Relaxed structures from a DFT study of Fe on Ga's site at the Ga core of the 90° Shockley partial in GaAs (F-43m)

They can include metastable forms and reference structures, such as a clean host or a free molecule. Learned potentials proposed many of the starting structures, and made any amorphous part.

The defect in the dipole's cell (As288FeGa287, charge -1, net moment 4 μB), relaxed in r2SCAN:
576
Lattice="19.6274 -19.6999 0.0151 21.968 19.6999 -0.0305 0 0 16.0337" pbc="T T T"
As 20.473 -16.83 0.011
As 15.685 -13.537 0.021
Ga 18.004 -12.715 0.018
As 10.982 -10.27 0.026
As 17.967 -10.251 0.016
Ga 20.286 -9.438 0.009
As 20.313 -6.977 0.013
Ga 22.631 -6.158 0.003
Ga 29.483 -6.215 0.007
Ga 8.605 -6.129 0.016
Ga 15.682 -6.133 0.008
As 8.53 -3.667 0.013
As 15.79 -3.67 -0.003
As 22.744 -3.697 0.002
As 36.212 -3.745 0.013
Ga 3.834 -2.872 0.016
Ga 18.157 -2.864 0.006
As 3.592 -0.409 0.003
As 18.492 -0.416 0.014
As 38.224 -0.425 -0.011
Ga 35.882 0.349 0.007
Ga 1.221 0.417 0.004
As 35.455 2.813 0.02
As 21.138 2.874 0.004
As 14.381 3.034 0.023
Ga 23.476 3.703 -0.007
Ga 37.761 3.698 0.005
Ga 16.659 3.784 0.029
As 30.608 6.086 0.018
As 16.726 6.216 0.018
As 23.586 6.159 -0.001
Ga 32.949 6.936 0.008
Ga 12.152 7.034 0.006
Ga 19.019 7.016 0.008
Ga 25.921 6.965 -0.002
As 25.953 9.429 -0.002
As 12.139 9.452 -0.004
As 19.03 9.461 0.008
Ga 14.438 10.247 0.027
Ga 28.28 10.247 0.005
Ga 21.331 10.276 0
As 21.291 12.728 0
As 28.256 12.716 -0.006
Ga 16.682 13.518 0.003
Ga 23.594 13.545 -0.006
As 23.497 16.001 -0.011
Ga 18.846 16.817 -0.004
Ga 31.807 -3 0.131
Ga 30.609 3.595 0.052
As 14.402 12.678 0.055
Ga 13.896 0.658 0.36
As 32.289 -0.65 0.51
Ga 11.668 0.606 1.421
As 12.248 -3.588 1.879
As 28.72 -0.478 1.919
As 34.678 -0.51 1.937
Ga 24.306 0.418 1.93
As 10.993 2.939 1.934
Ga 6.515 3.755 1.948
As 17.002 -16.822 2.027
Ga 19.304 -15.993 2.017
As 19.182 -13.536 2.016
As 26.064 -13.507 1.979
Ga 14.473 -12.752 2.025
Ga 21.486 -12.722 2.004
As 14.463 -10.262 2.013
As 21.439 -10.265 2.009
As 28.313 -10.246 1.989
Ga 30.619 -9.476 2.008
Ga 9.819 -9.407 2.031
Ga 16.795 -9.432 2.021
Ga 23.742 -9.445 2
As 30.606 -7.059 2.001
As 16.824 -6.959 2.027
As 23.757 -6.991 2.006
As 9.831 -6.913 2.017
Ga 19.162 -6.151 2.018
Ga 26.06 -6.177 1.996
Ga 12.177 -6.068 1.957
As 5.045 -3.676 2.026
As 19.276 -3.687 2.024
As 26.14 -3.723 1.991
Ga 21.619 -2.862 2.003
Ga 28.447 -2.933 1.985
Ga 35.105 -2.906 2.029
Ga 7.365 -2.801 2.046
Ga 14.677 -2.811 2.006
As 21.939 -0.412 1.993
Ga 4.722 0.419 2.025
Ga 39.318 0.421 1.989
As 4.27 2.863 1.99
As 17.727 2.882 2.025
As 24.634 2.864 1.986
Ga 34.18 3.539 2.027
Ga 27.018 3.65 1.985
Ga 20.03 3.711 2.016
Ga 13.23 3.845 1.999
As 27.094 6.124 1.994
As 34.11 6.052 2.006
As 20.136 6.166 2.011
As 13.284 6.261 2.018
Ga 29.446 6.926 2.028
Ga 8.715 7.027 1.952
Ga 15.587 7.015 2.021
Ga 22.447 6.99 2.006
As 15.587 9.446 2.024
As 22.479 9.447 2.005
As 29.466 9.417 2.009
Ga 17.876 10.271 2.012
Ga 24.795 10.267 2.002
As 17.831 12.715 2.011
As 24.77 12.729 2
Ga 20.12 13.54 2.002
Ga 27.088 13.561 2.001
As 20.013 15.988 1.996
Ga 22.294 16.82 1.984
As 22.026 19.28 1.955
Ga 32.889 -6.245 2.094
As 15.219 -0.4 2.117
As 7.116 -0.337 2.104
Ga 17.499 0.426 2.061
As 31.718 2.739 2.097
As 32.857 -3.823 2.159
Ga 31.009 0.348 2.298
As 11.794 -0.388 3.69
Ga 11.184 -2.773 3.93
Ga 27.62 0.385 3.9
Ga 35.832 0.386 3.934
Ga 9.863 3.828 3.939
As 9.858 6.252 3.949
As 20.456 -16.829 4.022
Ga 22.744 -16.001 4.011
As 15.69 -13.538 4.026
As 22.629 -13.549 4.011
Ga 18.008 -12.715 4.021
Ga 24.917 -12.725 4
As 10.984 -10.278 4.028
As 17.969 -10.252 4.023
As 24.867 -10.28 4.006
Ga 27.159 -9.47 3.996
Ga 13.304 -9.4 4.015
Ga 20.287 -9.44 4.016
As 20.31 -6.98 4.021
As 27.151 -7.041 4
As 13.32 -6.91 3.997
Ga 29.46 -6.317 3.999
Ga 22.626 -6.161 4.011
Ga 15.671 -6.111 4.038
Ga 8.674 -6.023 4.023
As 29.452 -3.91 3.972
As 22.729 -3.703 4.01
As 36.229 -3.733 4.035
As 8.702 -3.513 4.02
Ga 3.79 -2.884 4.01
Ga 25.047 -2.883 3.993
Ga 18.144 -2.847 4.037
As 3.478 -0.426 3.965
As 25.307 -0.429 3.981
As 38.205 -0.421 3.988
Ga 1.153 0.415 3.987
Ga 20.851 0.422 4.038
As 28.149 2.81 4.011
As 35.453 2.839 4.023
As 14.299 2.881 3.981
As 21.154 2.872 4.015
As 7.589 3.002 3.976
Ga 16.591 3.702 4.02
Ga 23.491 3.697 3.998
Ga 37.769 3.698 3.998
As 16.689 6.155 4.02
As 23.601 6.159 4.002
Ga 32.949 6.925 4.011
Ga 12.147 7.041 4.014
Ga 18.988 6.98 4.013
Ga 25.935 6.975 3.997
As 19.012 9.432 4.012
As 25.974 9.446 4
As 12.135 9.462 4.01
Ga 14.443 10.229 4.032
Ga 21.313 10.258 4.008
Ga 28.306 10.283 4.005
As 21.273 12.711 4.007
As 28.309 12.769 3.997
Ga 16.686 13.525 4.022
Ga 23.574 13.531 3.999
As 23.463 15.984 3.991
Ga 18.86 16.825 4.003
As 15.765 -3.642 4.058
As 18.502 -0.403 4.109
Ga 14.072 0.408 4.104
Ga 30.588 3.585 4.093
As 30.602 6.078 4.054
As 14.42 12.653 4.056
Ga 31.676 -3.035 4.163
Ga 8.101 0.614 4.211
As 31.161 -0.632 4.617
Ga 10.309 0.616 5.296
As 28.871 -0.628 5.731
As 10.953 2.929 5.904
As 16.984 -16.824 6.041
Ga 19.289 -15.999 6.032
As 19.173 -13.54 6.029
As 26.054 -13.508 6.019
Ga 14.513 -12.707 6.033
Ga 21.479 -12.727 6.021
As 21.432 -10.27 6.023
As 14.482 -10.232 6.023
As 28.31 -10.248 6.001
Ga 23.736 -9.454 6.015
Ga 30.611 -9.461 6.025
Ga 9.82 -9.418 6.029
Ga 16.81 -9.418 6.031
As 16.835 -6.952 6.037
As 23.747 -7.002 6.016
As 30.6 -7.04 6.025
As 9.826 -6.925 6.024
Ga 26.052 -6.204 6.009
Ga 12.166 -6.067 6.019
Ga 19.17 -6.148 6.03
As 26.113 -3.758 6
As 4.998 -3.717 6.006
As 19.282 -3.689 6.039
As 12.219 -3.579 6.022
Ga 28.418 -3.025 5.959
Ga 21.622 -2.867 6.022
Ga 35.072 -2.898 6.028
Ga 7.299 -2.831 5.987
As 6.751 -0.417 5.981
As 21.928 -0.417 6.049
As 34.815 -0.441 5.978
Ga 4.479 0.407 6.011
Ga 24.259 0.428 6.007
Ga 39.314 0.42 5.995
As 4.244 2.87 6.005
As 17.693 2.87 6.03
As 24.614 2.871 6.01
Ga 13.238 3.731 5.984
Ga 20.013 3.693 6.016
Ga 26.983 3.681 5.991
Ga 34.259 3.672 6.042
Ga 6.501 3.755 6.002
As 27.081 6.145 6.008
As 34.164 6.14 6.018
As 13.266 6.177 5.999
As 20.124 6.152 6.015
Ga 29.431 6.948 6.035
Ga 8.71 7.02 5.963
Ga 15.561 6.983 6.021
Ga 22.439 6.973 6.006
As 15.575 9.423 6.034
As 22.469 9.431 6.009
As 29.459 9.428 6.015
Ga 24.786 10.245 6.003
Ga 17.868 10.25 6.016
As 17.83 12.694 6.018
As 24.75 12.704 5.999
Ga 20.115 13.536 6.011
Ga 27.064 13.528 5.991
As 20.011 15.987 6.009
Ga 22.291 16.821 5.997
As 22.033 19.283 5.982
Ga 32.898 -6.259 6.068
As 32.857 -3.838 6.116
Ga 14.621 -2.782 6.084
Ga 17.303 0.428 6.108
As 31.919 2.82 6.102
As 14.911 -0.332 6.26
Ga 32.511 0.418 6.341
As 10.162 -0.403 7.56
Ga 10.799 -2.781 7.913
As 25.472 -0.428 7.932
Ga 27.878 0.399 7.856
Ga 9.871 3.795 7.902
As 20.457 -16.83 8.04
Ga 22.745 -16.002 8.029
As 15.686 -13.539 8.04
As 22.636 -13.547 8.027
Ga 18.004 -12.716 8.037
Ga 24.922 -12.706 8.025
As 10.983 -10.272 8.039
As 17.968 -10.252 8.036
As 24.88 -10.261 8.023
Ga 27.178 -9.45 8.011
Ga 13.307 -9.413 8.033
Ga 20.286 -9.438 8.03
As 20.313 -6.977 8.034
As 27.183 -7.01 8.015
As 13.332 -6.928 8.019
Ga 22.632 -6.159 8.024
Ga 29.483 -6.216 8.023
Ga 8.59 -6.147 8.022
Ga 15.678 -6.121 8.048
As 29.517 -3.779 8
As 8.499 -3.69 8.003
As 22.744 -3.699 8.023
As 36.211 -3.748 8.029
Ga 3.8 -2.89 8.018
Ga 18.145 -2.859 8.05
Ga 25.067 -2.87 8.002
As 38.23 -0.426 8.008
Ga 35.886 0.347 8.024
Ga 1.143 0.411 8.045
Ga 7.884 0.377 7.958
Ga 20.786 0.421 8.043
As 28.191 2.84 7.966
As 35.455 2.811 8.037
As 7.647 2.859 7.967
As 21.127 2.867 8.027
As 14.351 2.993 8.024
Ga 23.469 3.697 8.013
Ga 37.761 3.696 8.025
Ga 16.636 3.757 8.031
As 30.609 6.085 8.033
As 9.848 6.221 7.958
As 16.707 6.193 8.027
As 23.58 6.153 8.016
Ga 32.95 6.934 8.023
Ga 12.144 7.008 7.99
Ga 19.003 7 8.019
Ga 25.916 6.958 8.014
As 12.136 9.433 7.999
As 19.019 9.446 8.022
As 25.946 9.42 8.013
Ga 14.433 10.238 8.035
Ga 28.274 10.236 8.02
Ga 21.319 10.262 8.013
As 21.276 12.714 8.014
As 28.242 12.701 8.003
Ga 16.679 13.514 8.017
Ga 23.578 13.53 8.005
As 23.47 15.983 7.999
Ga 18.844 16.814 8.012
As 15.778 -3.655 8.069
Ga 31.809 -3 8.146
As 3.472 -0.433 8.056
As 18.435 -0.409 8.098
Ga 30.61 3.594 8.068
As 14.399 12.671 8.068
Ga 13.836 0.62 8.337
As 32.295 -0.65 8.524
Ga 11.536 0.65 9.244
As 12.162 -3.517 9.928
As 28.728 -0.479 9.934
Ga 24.306 0.416 9.949
As 10.996 2.982 9.886
Ga 19.297 -15.995 10.043
As 19.18 -13.539 10.038
As 26.077 -13.549 10.014
Ga 14.472 -12.757 10.045
Ga 21.483 -12.723 10.03
As 14.464 -10.267 10.036
As 21.44 -10.267 10.03
As 28.316 -10.267 10.011
Ga 30.62 -9.487 10.014
Ga 9.817 -9.418 10.042
Ga 16.795 -9.435 10.042
Ga 23.742 -9.445 10.026
As 30.607 -7.067 10.013
As 23.76 -6.992 10.025
As 9.817 -6.928 10.025
Ga 19.164 -6.154 10.04
Ga 26.064 -6.18 10.015
Ga 12.147 -6.027 9.989
As 4.994 -3.715 10.028
As 26.146 -3.726 10.008
Ga 7.306 -2.877 10.027
Ga 21.62 -2.864 10.025
Ga 28.451 -2.935 10.001
Ga 35.106 -2.909 10.046
As 34.683 -0.513 9.955
As 21.938 -0.415 10.017
Ga 4.623 0.411 10.045
Ga 39.302 0.416 10.025
As 4.281 2.863 10.015
As 17.693 2.876 10.044
As 24.632 2.862 10.003
Ga 34.18 3.537 10.044
Ga 27.017 3.647 10.002
Ga 6.558 3.7 9.979
Ga 20.009 3.7 10.033
Ga 13.231 3.872 9.981
As 27.091 6.12 10.01
As 34.108 6.051 10.023
As 20.12 6.156 10.026
As 13.281 6.279 10.018
Ga 29.444 6.92 10.043
Ga 8.723 7 9.975
Ga 15.587 7.019 10.027
Ga 22.434 6.978 10.02
As 15.586 9.448 10.036
As 22.466 9.435 10.02
As 29.461 9.408 10.024
Ga 24.782 10.249 10.016
Ga 17.875 10.27 10.027
As 17.828 12.713 10.027
As 24.747 12.708 10.012
Ga 20.117 13.536 10.019
Ga 27.063 13.526 10.008
As 20.008 15.984 10.015
Ga 22.289 16.814 10.006
As 22.003 19.273 10.011
As 16.997 -16.825 10.051
As 16.827 -6.962 10.052
Ga 32.888 -6.249 10.108
As 19.279 -3.691 10.051
Ga 14.603 -2.783 10.059
As 6.982 -0.421 10.059
Ga 17.352 0.43 10.135
As 31.719 2.739 10.113
As 32.858 -3.827 10.174
As 14.987 -0.348 10.257
Ga 31.015 0.347 10.313
As 10.764 -0.296 11.53
Ga 10.924 -2.761 11.935
Ga 27.629 0.384 11.913
Ga 9.947 3.785 11.947
As 20.468 -16.829 12.044
Ga 22.758 -16.004 12.032
As 22.636 -13.553 12.031
As 15.688 -13.544 12.044
Ga 18.005 -12.72 12.039
Ga 24.929 -12.739 12.02
As 10.979 -10.279 12.045
As 17.971 -10.259 12.039
As 24.874 -10.291 12.024
Ga 27.165 -9.48 12.015
Ga 13.296 -9.396 12.028
Ga 20.288 -9.445 12.033
As 20.316 -6.986 12.036
As 27.155 -7.049 12.018
As 13.309 -6.899 12.006
Ga 29.463 -6.323 12.014
Ga 22.63 -6.161 12.027
Ga 8.626 -6.113 12.034
As 29.455 -3.915 11.988
As 22.738 -3.706 12.024
As 8.577 -3.636 12.022
Ga 3.795 -2.897 12.034
Ga 25.054 -2.883 12.008
As 3.493 -0.438 12.025
As 25.32 -0.431 11.991
As 38.196 -0.424 12.021
Ga 1.162 0.414 12.031
Ga 20.83 0.422 12.047
Ga 35.826 0.385 11.957
Ga 8.238 0.47 11.976
As 28.151 2.81 12.027
As 35.448 2.838 12.043
As 7.711 2.89 11.987
As 21.142 2.87 12.029
As 14.274 2.996 12.019
Ga 16.599 3.732 12.038
Ga 23.484 3.692 12.012
Ga 37.765 3.694 12.018
As 9.88 6.219 11.976
As 16.688 6.18 12.038
As 23.59 6.152 12.018
Ga 32.947 6.924 12.028
Ga 18.991 6.989 12.03
Ga 25.925 6.961 12.013
Ga 12.155 7.05 12.025
As 19.013 9.439 12.029
As 25.957 9.428 12.016
As 12.136 9.469 12.023
Ga 14.446 10.232 12.047
Ga 21.314 10.26 12.025
Ga 28.286 10.251 12.022
As 21.273 12.713 12.025
As 28.268 12.726 12.011
Ga 16.687 13.525 12.039
Ga 23.575 13.528 12.018
As 23.465 15.982 12.012
Ga 18.861 16.823 12.024
Ga 15.663 -6.109 12.053
As 36.229 -3.734 12.054
As 15.743 -3.638 12.071
Ga 18.129 -2.851 12.053
As 18.465 -0.404 12.12
Ga 30.588 3.585 12.11
As 30.601 6.077 12.071
As 14.42 12.654 12.072
Ga 31.678 -3.038 12.18
Ga 13.811 0.589 12.248
As 31.164 -0.635 12.632
Fe 11.362 0.607 13.642
As 28.874 -0.629 13.747
Ga 19.293 -16 14.048
As 19.174 -13.542 14.045
As 26.084 -13.546 14.018
Ga 14.51 -12.71 14.046
Ga 21.479 -12.728 14.036
As 21.434 -10.271 14.038
As 28.318 -10.262 14.018
As 14.481 -10.237 14.029
Ga 23.736 -9.452 14.025
Ga 30.615 -9.463 14.044
Ga 16.81 -9.426 14.041
As 16.84 -6.963 14.04
As 23.749 -7.001 14.03
As 30.601 -7.042 14.043
As 9.817 -6.93 14.042
Ga 19.174 -6.155 14.039
Ga 26.054 -6.203 14.022
Ga 12.147 -6.041 14.011
As 26.116 -3.758 14.015
As 5.012 -3.708 14.035
As 19.291 -3.698 14.038
As 12.153 -3.536 13.984
Ga 28.421 -3.026 13.974
Ga 7.324 -2.858 14.025
Ga 21.629 -2.87 14.03
Ga 35.071 -2.899 14.046
As 7.018 -0.401 13.957
As 21.946 -0.421 14.038
As 34.808 -0.442 13.999
Ga 4.655 0.413 13.985
Ga 24.271 0.429 14.009
Ga 39.318 0.421 14.02
As 4.294 2.863 14.008
As 17.687 2.888 14.048
As 24.616 2.872 14.022
As 11.032 2.965 13.973
Ga 6.57 3.702 14.004
Ga 20.015 3.699 14.032
Ga 26.984 3.681 14.006
As 27.08 6.144 14.024
As 34.16 6.141 14.036
As 20.125 6.159 14.033
As 13.288 6.27 14.035
Ga 8.731 7.003 13.985
Ga 15.592 7.022 14.049
Ga 22.441 6.977 14.024
As 22.472 9.436 14.027
As 29.456 9.426 14.034
Ga 24.789 10.249 14.023
Ga 17.881 10.268 14.036
As 17.839 12.708 14.037
As 24.757 12.711 14.02
Ga 20.124 13.544 14.031
Ga 27.073 13.532 14.017
As 20.021 15.994 14.029
Ga 22.304 16.823 14.022
As 22.042 19.284 14.015
As 16.986 -16.824 14.058
Ga 9.818 -9.422 14.051
Ga 32.899 -6.26 14.087
As 32.856 -3.839 14.134
Ga 14.571 -2.778 14.076
Ga 17.282 0.451 14.106
As 31.916 2.82 14.12
Ga 34.255 3.673 14.06
Ga 13.273 3.856 14.052
Ga 29.43 6.946 14.054
As 15.589 9.453 14.055
As 14.843 -0.315 14.278
Ga 32.506 0.418 14.361
As 10.374 -0.382 15.667
As 25.471 -0.427 15.944
Ga 27.877 0.399 15.871
Ga 22.762 -16.008 16.03
As 22.644 -13.551 16.033
Ga 24.927 -12.706 16.012
As 24.883 -10.26 16.025
Ga 13.307 -9.415 16.033
Ga 27.179 -9.445 16.019
As 27.182 -7.006 16.028
As 13.334 -6.933 16.001
As 29.516 -3.779 16.018
Ga 25.067 -2.868 16.016
Ga 10.846 -2.786 15.969
Ga 8.061 0.42 16.005
Ga 20.825 0.426 16.023
As 28.19 2.84 15.983
As 7.684 2.879 16.007
Ga 9.917 3.795 15.986
As 9.867 6.224 15.99
